Relaxed crystal structures

BaNiTeO6 (P312), relaxed in r2SCAN:
{"group": "P312", "cell": {"a": 5.041, "c": 5.859}, "sites": [["Ba", "1a", 0, 0, 0], ["Ni", "1d", "1/3", "2/3", 0.5], ["Te", "1f", "2/3", "1/3", 0.5], ["O", "6l", 0.0081, 0.3853, 0.683]]}

BaCoSiO4 (P63), relaxed in r2SCAN:
{"group": "P6_3", "cell": {"a": 9.115, "c": 8.658}, "sites": [["Ba", "2a", 0, 0, 0], ["Ba", "2b", "1/3", "2/3", 0.0361], ["Ba", "2b", "1/3", "2/3", 0.5406], ["Co", "6c", 0.0129, 0.327, 0.2235], ["Si", "6c", 0.0125, 0.3417, 0.8259], ["O", "6c", 0.0717, 0.345, 1.0046], ["O", "6c", 0.0858, 0.2386, 0.7285], ["O", "6c", 0.0946, 0.5385, 0.7705], ["O", "6c", 0.1939, 0.7594, 0.3119]]}

BaCoSiO4 (P63), relaxed in HSEsol:
{"group": "P6_3", "cell": {"a": 9.048, "c": 8.598}, "sites": [["Ba", "2a", 0, 0, 0], ["Ba", "2b", "1/3", "2/3", 0.0303], ["Ba", "2b", "1/3", "2/3", 0.5369], ["Co", "6c", 0.0136, 0.3283, 0.221], ["Si", "6c", 0.0135, 0.3415, 0.8237], ["O", "6c", 0.074, 0.3473, 0.0027], ["O", "6c", 0.0861, 0.2361, 0.7281], ["O", "6c", 0.0958, 0.5382, 0.7661], ["O", "6c", 0.1935, 0.7597, 0.3114]]}
